Relaxed surfaces of GeTa2Zr4O14 (C2/c)

Miller indices refer to the conventional cell with roughly a = 37.4 Å, b = 5.1 Å, c = 5.4 Å, beta = 94.4°. A slab's termination, or an adsorbate's site, needn't be the most stable one. Unless it was free, the lattice is the bulk crystal's, which may come from another functional.

A (51-1) slab (8 Ge, 112 O, 16 Ta and 32 Zr atoms), relaxed in r2SCAN with the first 84 atoms held:
168
Lattice="7.4106 0 0 -2.3901 20.3842 0 0 0 29.8399" pbc="T T F"
Ge 1.84 1.592 11.764
O 0.314 9.357 11.958
O 1.088 12.212 11.965
O 0.537 16.97 11.968
O 3.786 8.827 12.05
O 0.12 6.869 12.176
O 1.475 19.55 12.185
O 6.238 4.44 12.304
Ta 0.629 4.903 12.302
Ta 4.286 4.924 12.35
Zr 5.82 7.934 12.305
O 2.539 5.95 12.409
Zr 1.891 8.03 12.522
O 0.356 0.691 12.601
O 1.527 3.261 12.674
O -0.277 14.747 12.789
O 3.572 15.315 12.784
O 4.476 18.339 12.758
Zr 4.168 10.84 13.106
Zr 1.774 13.908 13.104
O 5.932 12.075 13.197
O 3.464 12.781 13.258
Zr 5.228 14.016 13.349
Zr 0.211 10.948 13.351
O 4.92 6.517 13.697
O 5.824 9.541 13.671
O 2.262 10.109 13.666
O 2.848 1.211 13.781
O 4.019 3.78 13.854
Zr 0.094 16.826 13.933
O -0.555 18.906 14.046
Ta -2.301 19.932 14.105
O 5.548 0.031 14.151
Zr 3.575 16.922 14.15
Ta 1.356 19.953 14.153
O 0.51 5.306 14.27
O 1.865 17.987 14.279
O -1.801 16.029 14.405
O 1.448 7.886 14.487
O 0.897 12.644 14.489
O 1.671 15.499 14.497
Ge 2.535 2.88 14.691
Ge 5.769 3.082 15.149
O 4.242 10.847 15.343
O 0.304 10.318 15.435
O 5.017 13.702 15.35
O 4.466 18.46 15.353
O 0.383 0.656 15.57
O 4.048 8.359 15.561
O 2.756 5.931 15.689
Ta 0.803 6.415 15.735
Ta 4.558 6.394 15.687
Zr 2.338 9.425 15.69
O 6.468 7.441 15.794
Zr 5.82 9.52 15.907
O 4.285 2.182 15.986
O 5.456 4.751 16.059
O 0.994 19.829 16.143
O 3.652 16.237 16.174
O 0.089 16.805 16.169
Zr 0.686 12.33 16.491
Zr -1.708 15.399 16.489
O 2.45 13.566 16.582
O -0.018 14.272 16.643
Zr 4.139 12.438 16.736
Zr 1.745 15.507 16.734
O 1.438 8.008 17.082
O 2.342 11.032 17.056
O -1.22 11.6 17.051
O 6.776 2.702 17.166
O 0.537 5.271 17.239
Zr 4.022 18.317 17.318
O 5.764 0.012 17.431
Ta 4.018 1.038 17.49
Ta 0.264 1.059 17.538
O 2.066 1.522 17.536
Zr 0.093 18.412 17.535
O 4.439 6.797 17.655
O -1.617 19.478 17.664
O 2.127 17.519 17.79
O 5.377 9.377 17.871
O 4.826 14.135 17.874
O -1.811 16.99 17.882
Ge 6.464 4.371 18.076
O -0.172 2.419 7.364
O 0.927 5.131 7.754
Ge 5.296 0.052 8.357
Ta 0.345 3.466 8.634
O 3.932 7.868 8.577
O 4.584 10.882 8.582
O 2.353 3.022 8.677
O 3.646 5.389 8.684
O -0.05 7.548 8.68
O 5.914 4.467 8.923
Zr 1.809 6.343 8.969
O 4.935 1.789 9.082
Ta 4.08 3.486 9.133
Zr 5.417 6.638 9.123
O 1.517 19.612 9.258
O 3.33 13.515 9.405
O -0.258 13.722 9.433
O 1.983 10.595 9.531
O 0.52 16.829 9.521
Zr 5.26 12.354 9.693
Zr 0.291 9.285 9.83
Zr 3.764 9.521 9.797
O -0.39 11.238 9.788
Zr 1.331 12.554 9.99
O 4.031 20.012 10.111
O 0.126 2.34 10.328
O 1.941 8.093 10.32
O 5.758 8.642 10.334
O 1.031 5.112 10.385
O 5.261 16.545 10.361
Zr 3.579 15.229 10.574
O 2.952 17.409 10.563
Ta 1.014 18.432 10.6
Zr -0.293 15.456 10.658
O -0.907 18.873 10.682
Ta 4.687 18.395 10.868
O 3.871 3.687 10.978
Ge 6.16 1.434 11.133
O 4.954 6.348 11.058
O 4.387 11.2 11.107
O 5.181 14.083 11.135
O 1.688 14.523 11.064
Ge 2.143 4.528 18.707
O 0.732 12.263 18.705
O 1.526 15.146 18.733
O 4.226 11.823 18.776
O 0.959 19.998 18.782
O 4.433 2.276 18.861
Ta 1.227 7.952 18.971
O -0.59 7.474 19.158
Ta 4.9 7.915 19.24
Zr -1.204 10.89 19.182
O 2.962 8.938 19.277
Zr 2.335 11.117 19.266
O 7.272 0.85 19.455
O 0.767 3.622 19.512
O 0.653 9.802 19.479
O 0.155 17.705 19.505
O 3.972 18.253 19.519
O 1.883 6.335 19.729
Zr 4.583 13.793 19.85
Zr 2.15 16.825 20.043
Zr -1.788 17.062 20.01
Zr 0.654 13.992 20.147
O -1.107 15.108 20.051
O 5.394 9.517 20.319
O 3.931 15.752 20.308
O -1.239 12.625 20.406
O 2.584 12.831 20.435
O 4.396 6.734 20.582
Ta 4.223 2.476 20.707
Zr 0.497 19.708 20.717
O 3.368 4.173 20.758
O 2.39 1.495 20.917
Zr 4.105 20.004 20.871
O 4.657 0.574 21.156
Ta 0.548 2.496 21.206
O 5.951 2.94 21.163
O -1.447 18.799 21.16
O 1.33 15.464 21.258
O 1.981 18.479 21.263
Ge 3.007 5.911 21.482
O -0.034 0.831 22.086
O 1.065 3.544 22.475

A (001) slab (4 Ge, 56 O, 8 Ta and 16 Zr atoms), relaxed in r2SCAN with the first 32 atoms held:
84
Lattice="5.0798 0 0 2.5399 18.7161 0 0 0 25.9024" pbc="T T F"
Ta 3.774 3.534 11.011
O 4.78 10.381 11.016
Zr 3.626 8.681 11.273
O 4.776 15.712 11.328
Ge 1.614 0.759 11.607
Zr 1.107 6.361 11.563
Zr 3.647 13.874 11.651
O 2.236 4.523 11.885
Zr 6.166 11.553 11.941
O 2.24 9.853 12.197
Ta 6.314 16.7 12.202
O 2.076 14.864 12.444
O 4.875 3.227 12.479
O 5.464 18.383 12.502
O 5.092 7.889 12.579
O 2.593 7.39 12.878
O 5.026 13.062 13.024
O 2.528 12.562 13.323
O 2.155 2.069 13.401
O 2.745 17.224 13.423
O 5.544 5.588 13.459
Ta 1.306 3.751 13.7
O 5.38 10.598 13.706
Zr 1.454 8.898 13.962
O 5.383 15.929 14.018
Ge 3.466 0.976 14.296
Zr 3.973 6.578 14.252
Zr 6.513 14.091 14.34
O 2.843 4.74 14.574
Zr 3.994 11.77 14.63
O 2.84 10.07 14.886
Ta 3.846 16.917 14.891
O 1.402 2.848 7.027
O 2.509 7.465 7.65
O 5.097 5.413 7.742
O 2.743 12.441 8.026
O 5.312 10.302 8.126
O 2.818 16.935 8.245
Ta 0.988 3.888 8.338
O 5.339 15.1 8.444
Zr 1.334 8.698 8.661
Zr 3.655 6.295 8.795
Zr 6.655 13.624 9.043
O 2.597 4.562 9.193
Zr 3.964 11.308 9.176
Ge 6.977 18.368 9.195
Ta 4.16 16.265 9.331
O 2.725 9.769 9.549
O 4.971 2.989 9.589
O 5.174 17.827 9.559
O 4.885 7.802 9.683
O 2.966 14.717 9.858
O 5.137 12.812 10.223
O 2.348 7.321 10.267
O 4.624 5.427 10.686
O 2.554 12.379 10.69
O 2.798 1.948 10.814
O 2.349 17.144 10.752
O 4.822 18.503 15.088
O 5.27 3.307 15.15
O 5.066 8.072 15.213
O 2.996 15.024 15.216
O 5.272 13.13 15.635
O 2.482 7.64 15.68
O 4.654 5.734 16.045
O 2.735 12.649 16.219
O 2.445 2.624 16.344
O 2.649 17.462 16.313
O 4.895 10.683 16.353
Ta 3.46 4.186 16.571
Ge 0.643 2.083 16.708
Zr 3.656 9.143 16.726
O 5.022 15.889 16.709
Zr 0.965 6.827 16.86
Zr 3.964 14.156 17.108
Zr 6.286 11.754 17.241
O 2.281 5.351 17.459
Ta 6.632 16.563 17.564
O 4.802 3.516 17.658
O 2.307 10.149 17.776
O 4.877 8.011 17.877
O 2.523 15.038 18.16
O 5.111 12.986 18.253
O 6.218 17.603 18.875

A (111) slab (6 Ge, 84 O, 12 Ta and 24 Zr atoms), relaxed in r2SCAN with the first 52 atoms held:
126
Lattice="7.4106 0 0 0.6455 18.8766 0 0 0 28.2158" pbc="T T F"
O 0.451 8.377 11.633
O 3.125 11.546 11.632
O 7.501 13.38 11.834
O 6.193 15.675 11.873
O 3.493 16.868 12.195
O 1.527 0.315 12.365
O 6.238 1.508 12.688
O 4.93 3.804 12.726
Ta 0.629 1.899 12.935
O 1.895 5.637 12.929
O 4.57 8.806 12.928
Ta 4.286 1.891 12.986
O 5.744 6.119 13.23
Zr 7.65 7.036 13.151
O 1.225 10.78 13.175
O 4.029 14.109 13.236
Zr 3.693 6.995 13.416
O 5.163 11.276 13.382
Zr 7.058 12.202 13.413
O 1.028 15.438 13.405
O 4.019 0.118 13.639
O 2.539 2.725 13.589
Zr 3.129 12.166 13.648
O 7.531 3.625 13.886
O 2.003 8.028 13.892
Ge 3.18 17.786 13.86
O 6.946 8.591 14.323
O 1.419 12.994 14.33
Ge 6.414 17.71 14.355
Zr 5.82 4.453 14.568
O 6.41 13.894 14.627
O 4.93 16.501 14.576
O 0.51 1.181 14.811
Zr 1.891 4.417 14.802
O 3.786 5.343 14.834
Zr 5.256 9.624 14.8
O 4.92 2.51 14.98
O 0.314 5.839 15.041
O 3.205 10.5 14.985
Zr 1.299 9.583 15.065
Ta 4.664 14.727 15.229
O 4.379 7.813 15.288
O 7.054 10.982 15.287
Ta 0.909 14.719 15.281
O 4.019 12.815 15.49
O 2.711 15.11 15.528
O 7.422 16.304 15.851
O 6.101 18.627 16.02
O 2.756 0.944 16.343
O 1.448 3.239 16.381
O 5.824 5.073 16.584
O 1.088 8.242 16.583
O 7.182 2.082 7.575
Ge 6.602 0.309 8.049
O 4.936 1.049 8.495
O 2.33 2.2 8.862
O 0.863 4.476 9.14
Ta 0.413 2.649 9.209
O 0.626 9.297 9.248
O 5.521 6.343 9.335
Ta 4.067 2.307 9.526
O 1.935 6.795 9.603
O 4.841 11.703 9.64
O 1.327 12.005 9.65
O 7.544 14.621 9.709
O 0.098 0.769 9.832
Zr 3.848 7.506 9.754
Zr 7.307 7.575 9.808
O 5.913 3.239 9.902
Zr 3.186 12.804 10.039
Zr 6.764 12.869 10.029
O 3.636 4.197 10.102
O 5.529 8.71 10.158
O 4.854 14.118 10.259
O 3.107 9.25 10.524
Ge 2.193 18.461 10.521
Zr 1.86 4.997 10.822
Zr 1.27 10.186 10.931
O 1.01 17.108 10.923
Zr 5.471 4.953 11.023
O 2.542 14.524 11.035
O 3.851 1.524 11.193
O 7.321 5.903 11.236
O 1.002 3.069 11.324
O 6.754 11.08 11.335
O 3.854 6.379 11.388
Zr 4.862 10.194 11.352
Ta 0.684 15.394 11.491
Ta 4.367 15.28 11.787
Ta 4.582 1.339 16.429
Ta 0.854 1.225 16.725
O 5.095 10.24 16.827
O 2.195 5.539 16.881
Zr 4.087 6.425 16.864
O 0.536 13.55 16.891
O 1.628 10.716 16.98
O 5.098 15.095 17.022
O 6.407 2.095 17.181
Zr 3.478 11.666 17.192
Zr 0.268 6.433 17.285
O 1.174 18.388 17.293
Zr 7.09 11.622 17.394
O 5.843 7.369 17.692
Ge 7.401 17.035 17.695
O 4.095 2.501 17.957
O 3.42 7.909 18.058
O 5.313 12.421 18.113
Zr 2.185 3.75 18.187
Zr 5.763 3.815 18.177
O 3.036 13.38 18.314
Zr 1.642 9.044 18.407
O 1.441 15.85 18.384
O 1.405 1.998 18.507
Zr 5.101 9.112 18.462
O 0.212 4.614 18.566
O 4.108 4.916 18.576
O 7.014 9.823 18.612
Ta 4.882 14.312 18.689
O 3.428 10.276 18.88
O 0.913 7.322 18.967
Ta 1.126 13.969 19.007
O 0.675 12.143 19.076
O 6.619 14.419 19.354
O 4.014 15.57 19.721
Ge 2.347 16.309 20.167
O 1.767 14.537 20.641

A (31-1) slab (6 Ge, 84 O, 12 Ta and 24 Zr atoms), relaxed in r2SCAN with the first 50 atoms held:
126
Lattice="7.4106 0 0 1.092 19.1944 0 0 0 27.2945" pbc="T T F"
O 6.946 10.81 11.417
Zr 5.256 11.946 11.464
Ge 1.84 0.929 11.568
O 4.957 17.662 11.555
Zr 1.299 12.009 11.724
O 4.93 5.775 11.763
O 7.958 16.368 11.904
O 1.448 19.09 12.233
O 6.238 3.638 12.602
O 4.379 10.458 12.605
Ta 0.629 4.094 12.682
Ta 4.286 4.106 12.732
O 1.527 2.412 12.758
Zr 3.576 14.672 12.795
O 7.531 6.051 12.904
O 2.539 5.106 12.972
Zr 7.057 14.728 13.025
O 3.786 8.001 13.125
O 7.724 8.539 13.128
O 5.153 13.267 13.116
O 1.681 13.804 13.119
Zr 5.82 7.077 13.219
O 5.347 15.754 13.34
O 2.928 16.699 13.272
Zr 1.891 7.133 13.449
O 2.848 0.199 13.486
Ta 1.182 17.699 13.512
O 1.088 11.348 13.639
Ta 4.838 17.711 13.562
O 6.64 18.167 13.642
O 4.019 2.715 14.011
O 4.92 5.437 14.34
Zr 4.168 9.796 14.52
O 7.948 16.03 14.481
Ge 2.535 1.682 14.676
O 0.51 4.144 14.689
O 5.824 8.418 14.847
Zr 7.621 9.859 14.78
O 5.932 10.996 14.827
O 2.262 8.978 14.942
O 7.134 13.698 14.896
O 3.464 11.68 15.012
O 3.572 14.258 14.992
Zr 1.774 12.817 15.059
O 1.475 18.532 15.149
Ge 5.769 1.799 15.163
Zr 5.228 12.88 15.319
O 1.448 6.645 15.358
O 4.476 17.239 15.499
O 4.285 0.766 15.828
O 7.21 2.579 7.37
Ge 5.293 0.094 7.912
O 0.929 5.17 8.224
O 3.996 15.542 8.506
O 2.351 2.905 8.749
O 4.987 18.317 8.659
Ta 0.335 3.392 8.799
O 4.962 1.647 9
O 1.289 15.396 9.116
O 3.635 5.229 9.212
Ta 4.054 3.311 9.311
O 5.905 4.306 9.283
Zr 7.057 14.043 9.432
O 3.914 7.654 9.545
O 1.337 12.899 9.478
O 5.216 13.19 9.496
Zr 3.231 13.998 9.485
O 7.486 18.609 9.517
O 7.338 7.371 9.571
Zr 1.803 6.145 9.659
O 6.371 15.974 9.776
Ta 4.491 16.957 9.801
Zr 5.41 6.397 9.879
O 2.602 17.535 10
O 4.564 10.567 10.095
Ta 8.248 16.965 10.099
O 7.518 1.997 10.267
Ge 6.085 1.02 10.831
O 1.042 4.674 10.816
O 3.678 15.325 10.933
Zr 7.678 8.854 11.03
Zr 3.755 9.106 11.046
O 1.927 10.175 11.008
O 3.852 3.156 11.166
O 1.9 7.587 11.284
O 5.755 8.107 11.416
O 3.24 12.867 11.356
O 7.084 13.452 11.379
Ta 4.713 5.022 16.17
O 0.822 11.328 16.237
O 2.905 4.504 16.282
O 5.429 3.295 16.542
Ta 0.987 4.954 16.45
Zr 7.407 15.589 16.549
O 6.445 5.941 16.665
O 7.71 8.856 16.679
O 4.197 9.294 16.688
O 1.582 14.106 16.707
O 5.558 14.55 16.727
Zr 3.714 15.745 16.778
Zr 2.294 7.879 16.899
O 4.134 6.74 17.003
Zr 5.817 8.054 17.012
O 6.984 17.606 16.952
Ta 1.404 18.573 16.992
O 6.898 1.051 17.249
O 5.1 12.052 17.244
O 1.837 16.605 17.192
Ta 5.136 18.622 17.336
O 3.149 19.012 17.426
O 0.473 3.57 17.572
O 1.484 6.323 17.789
O 4.651 16.856 18.048
Zr 0.637 10.539 18.082
Ge 6.451 2.61 18.254
O 2.382 11.796 18.332
Zr 4.134 10.65 18.432
O 2.258 9.308 18.473
O 6.024 9.471 18.511
Zr 1.652 13.649 18.632
O 3.585 14.354 18.595
O 7.326 14.807 18.593
O 4.604 0.304 18.728
Zr 5.572 13.447 18.665
O 7.399 12.282 18.96
O 4.756 11.968 19.76

A (110) slab (6 Ge, 84 O, 12 Ta and 24 Zr atoms), relaxed in r2SCAN with the first 74 atoms held:
126
Lattice="5.3957 0 0 -1.5047 18.8276 0 0 0 31.9366" pbc="T T F"
Ta -0.526 15.178 11.848
O -0.194 6.281 11.871
O 2.504 6.278 11.894
O 3.861 8.906 11.937
O 1.812 3.873 12.023
O 1.164 8.825 12.532
O 1.645 11.36 12.52
Ge 2.542 17.925 12.533
Ta 1.72 1.927 12.608
O 4.343 11.345 12.626
O 3.122 14.146 12.647
Zr 3.64 4.701 12.785
O -0.96 16.701 12.913
O 2.153 0.174 13.226
O 0.424 14.064 13.249
Zr 1.045 6.969 13.444
Zr 2.846 9.802 13.458
O 3.467 2.708 13.653
O 1.738 16.597 13.675
O 4.851 0.071 13.989
Zr 0.251 12.071 14.117
O 0.769 2.626 14.255
O 4.944 5.427 14.276
Ta 2.171 14.845 14.294
O 2.246 5.412 14.382
O 2.727 7.947 14.37
Ge -0.156 17.675 14.368
O 2.079 12.898 14.879
O 0.03 7.866 14.965
O 1.387 10.494 15.008
O 4.085 10.491 15.031
Ta 4.417 1.594 15.053
O 3.61 15.117 15.442
Zr 0.942 4.315 15.624
Zr 3.743 6.676 15.596
O -0.619 12.773 15.798
O 0.912 15.062 15.849
O 2.979 1.025 16.087
O 4.51 3.313 16.137
Zr 0.148 9.41 16.339
Zr 2.948 11.772 16.311
O 0.281 0.97 16.493
O -0.194 5.596 16.904
O 2.504 5.592 16.927
Ta -0.526 14.493 16.882
O 3.861 8.22 16.97
O 1.812 3.188 17.057
Ta 1.72 1.241 17.641
O 1.164 8.139 17.565
O 1.645 10.674 17.553
Ge 2.542 17.239 17.567
O 4.343 10.66 17.66
O 3.122 13.46 17.681
Zr 3.64 4.016 17.818
O -0.96 16.016 17.947
O 0.424 13.379 18.282
O 0.648 18.317 18.26
Zr 1.045 6.284 18.477
Zr 2.846 9.117 18.491
O 3.467 2.023 18.687
O 1.738 15.912 18.709
O 3.346 18.213 19.022
Zr 0.251 11.385 19.15
O 0.769 1.941 19.288
O 4.944 4.741 19.309
Ta 2.171 14.16 19.328
O 2.246 4.727 19.415
O 2.727 7.262 19.403
Ge -0.156 16.989 19.402
O 2.079 12.213 19.912
O 0.03 7.181 19.998
O 1.387 9.809 20.041
Ta 4.417 0.908 20.087
O 4.085 9.806 20.064
O 0.817 14.55 8.316
O 2.057 17.295 8.592
Ge 2.767 0.105 8.75
O 4.2 1.257 8.725
Zr 0.489 12.729 9.299
O 0.737 3.431 9.464
O 2.459 6.275 9.461
Ta 1.998 15.594 9.459
O -0.085 8.41 9.895
O 4.377 11.302 9.875
O 1.586 11.178 9.995
O 2.267 13.627 9.977
Ta 4.657 2.379 10.183
O 3.689 15.737 10.373
Zr 1.219 5.117 10.511
Zr 3.809 7.343 10.622
O -0.435 13.48 10.83
O 4.254 4.158 10.912
O 0.947 15.994 10.915
O 3.023 1.77 11.144
Zr 0.185 10.011 11.119
Zr 3.078 12.278 11.219
O 0.281 1.468 11.46
O 3.63 14.722 20.429
Zr 0.912 3.586 20.599
Zr 3.806 5.99 20.632
O 0.925 14.352 20.824
O -0.477 12.104 20.896
O 4.358 2.735 20.993
O 2.848 0.372 21.057
Zr 0.109 8.843 21.427
O 0.204 0.341 21.467
Zr 2.977 11.095 21.478
Ta -0.735 13.911 21.733
O 0.023 4.979 21.801
O 3.923 7.395 22.083
O 2.759 4.691 22.284
O 1.211 7.384 22.427
O 0.964 2.547 22.491
O 3.277 12.831 22.535
Ta 1.805 0.759 22.551
O 1.616 9.925 22.597
O 4.201 9.826 22.736
Zr 4.322 3.363 22.979
O -0.427 15.215 23.123
Zr 2.759 8.389 23.343
O 3.231 1.733 23.464
Zr 1.31 5.605 23.457
O 0.131 18.009 23.581
Ge 0.704 16.313 23.987
O -0.072 4.461 24.333
O 2.386 6.864 24.603

A (511) slab (8 Ge, 112 O, 16 Ta and 32 Zr atoms), relaxed in r2SCAN:
168
Lattice="7.4106 0 0 0.199 21.2994 0 0 0 28.7678" pbc="T T F"
O 5.476 4.978 7.583
O 3.906 21.288 7.694
O 3.618 2.862 7.875
O 1.837 5.109 7.885
O 0.671 1.428 8.323
Zr 3.775 5.917 8.283
O 1.544 19.729 8.428
Zr 7.256 6.021 8.48
O 0.683 7.785 8.462
Zr 1.831 3.08 8.624
O 5.774 14.204 8.803
Zr 5.288 3.245 8.948
O 5.466 7.006 9.028
O 3.485 12.541 9.01
O 6.284 20.617 9.07
O 7.274 3.954 9.231
O 1.823 14.633 9.168
Ta 4.332 20.996 9.334
Ta 0.659 21.104 9.334
Ta 3.835 14.401 9.521
O 4.095 16.279 9.479
Ge 2.022 18.325 9.52
O 3.075 7.293 9.621
O 4.913 9.882 9.557
Ge 5.31 17.697 9.568
O 3.869 19.034 9.636
O 3.937 4.601 9.722
Ta 7.423 14.4 9.717
O 4.903 1.496 9.893
O 1.255 10.22 9.861
Zr 3.217 11.017 10.226
O 2.409 0.354 10.257
Zr 1.333 8.13 10.347
O 0.386 6.187 10.441
Zr 6.623 10.716 10.413
O 7.451 12.768 10.632
O 1.959 3.184 10.685
Zr 4.816 7.956 10.712
O 7.014 15.763 10.812
O 0.804 19.572 10.911
O 0.026 0.856 11.01
O 6.752 8.762 11.068
O 5.716 3.482 11.215
O 4.938 11.586 11.319
O 4.084 14.084 11.287
Zr 0.234 4.367 11.418
O 3.181 9.134 11.439
O 5.499 17.878 11.593
O 4.943 20.885 11.702
Zr 3.701 4.311 11.783
O 4.576 6.202 11.811
Zr 5.732 1.443 11.882
Zr 1.879 1.345 12.033
O 2.437 12.038 11.992
O 1.972 5.094 12.429
O 7.337 10.845 12.36
O 2.886 18.868 12.416
O 3.739 2.257 12.493
Ge 6.411 16.314 12.565
O 1.272 7.941 12.666
O 1.141 14.504 12.689
Ta 4.67 19.245 12.706
O 0.353 2.632 12.779
Ta 0.702 12.694 12.803
O 0.539 17.375 12.835
Ta 0.933 19.214 12.763
Ta 4.371 12.667 12.87
O 6.932 5.471 13.036
Ge 2.58 15.692 12.985
O 5.198 8.361 13.083
O 6.165 13.1 13.11
O 1.679 21.067 13.2
Zr 7.115 9.135 13.405
Zr 3.142 9.012 13.548
O 6.626 19.834 13.551
O 4.369 4.442 13.749
Zr 5.264 6.328 13.857
O 4.095 11.05 13.912
O 3.519 14.078 13.89
O 5.802 1.419 14.004
Zr 1.301 6.179 14.042
O 3.213 7.04 14.232
O 4.706 17.848 14.202
O 4.195 20.409 14.298
O 2.254 1.766 14.536
O 1.471 9.696 14.47
O 0.96 12.257 14.566
Zr 4.166 2.627 14.726
O 7.075 7.387 14.763
Zr 0.203 2.478 14.911
O 2.147 16.028 14.878
O 1.571 19.055 14.856
O 1.098 4.364 15.019
O 6.451 10.271 15.217
Zr 2.524 21.094 15.22
Zr 5.962 20.971 15.363
O 3.987 9.038 15.568
O 0.269 0.445 15.685
O 5.945 3.335 15.732
O 6.911 17.006 15.657
Ge 3.086 14.414 15.782
O 5.127 12.731 15.933
Ta 1.295 17.438 15.898
O 5.114 6.174 15.989
Ta 4.733 10.892 16.005
Ta 4.964 17.411 15.965
O 4.195 0.865 16.101
Ta 0.996 10.861 16.062
O 4.525 15.601 16.078
Ge 6.666 13.792 16.203
O 3.495 3.713 16.339
O 1.728 6.549 16.274
O 2.78 11.237 16.352
O 5.739 19.26 16.407
Zr 3.588 7.461 16.735
O 3.229 18.068 16.776
Zr 7.146 7.364 16.886
O 0.891 2.605 16.957
Zr 1.766 4.495 16.985
O 0.723 9.22 17.066
O 0.167 12.227 17.175
Zr 5.233 4.439 17.349
O 2.485 20.972 17.329
O 0.728 18.519 17.448
O 1.582 16.022 17.481
O 7.161 5.325 17.553
O 6.126 0.044 17.7
O 5.441 7.95 17.757
O 4.862 10.533 17.856
O 6.062 14.343 17.955
Zr 0.651 0.85 18.056
O 3.508 5.622 18.083
O 5.626 17.338 18.136
O 5.081 2.619 18.326
Zr 4.134 0.676 18.421
Zr 6.453 19.389 18.355
O 3.058 8.452 18.511
Zr 2.449 19.088 18.541
O 0.564 7.31 18.874
O 4.411 19.886 18.907
O 1.53 4.205 19.046
O 2.392 1.513 19.147
O 1.797 11.071 19.132
Ta 5.654 15.706 19.051
Ge 3.644 11.781 19.248
Ge 0.356 12.409 19.199
Ta 1.831 15.704 19.247
O 0.753 20.223 19.211
O 1.571 13.827 19.289
Ta 5.007 9.002 19.434
Ta 1.334 9.109 19.434
O 5.603 4.852 19.537
O 3.843 15.473 19.6
O 7.412 1.8 19.739
O 6.793 9.489 19.698
Zr 0.179 5.561 19.82
O 2.181 17.565 19.758
O 7.303 15.901 19.965
Zr 3.636 5.727 20.144
O 4.784 1.022 20.306
Zr 5.621 2.785 20.287
O 4.122 10.376 20.34
O 4.796 7.378 20.445
Zr 1.692 2.889 20.485
O 3.63 3.697 20.883
O 1.849 5.944 20.893
O 1.76 8.817 21.074
O 7.402 3.828 21.185
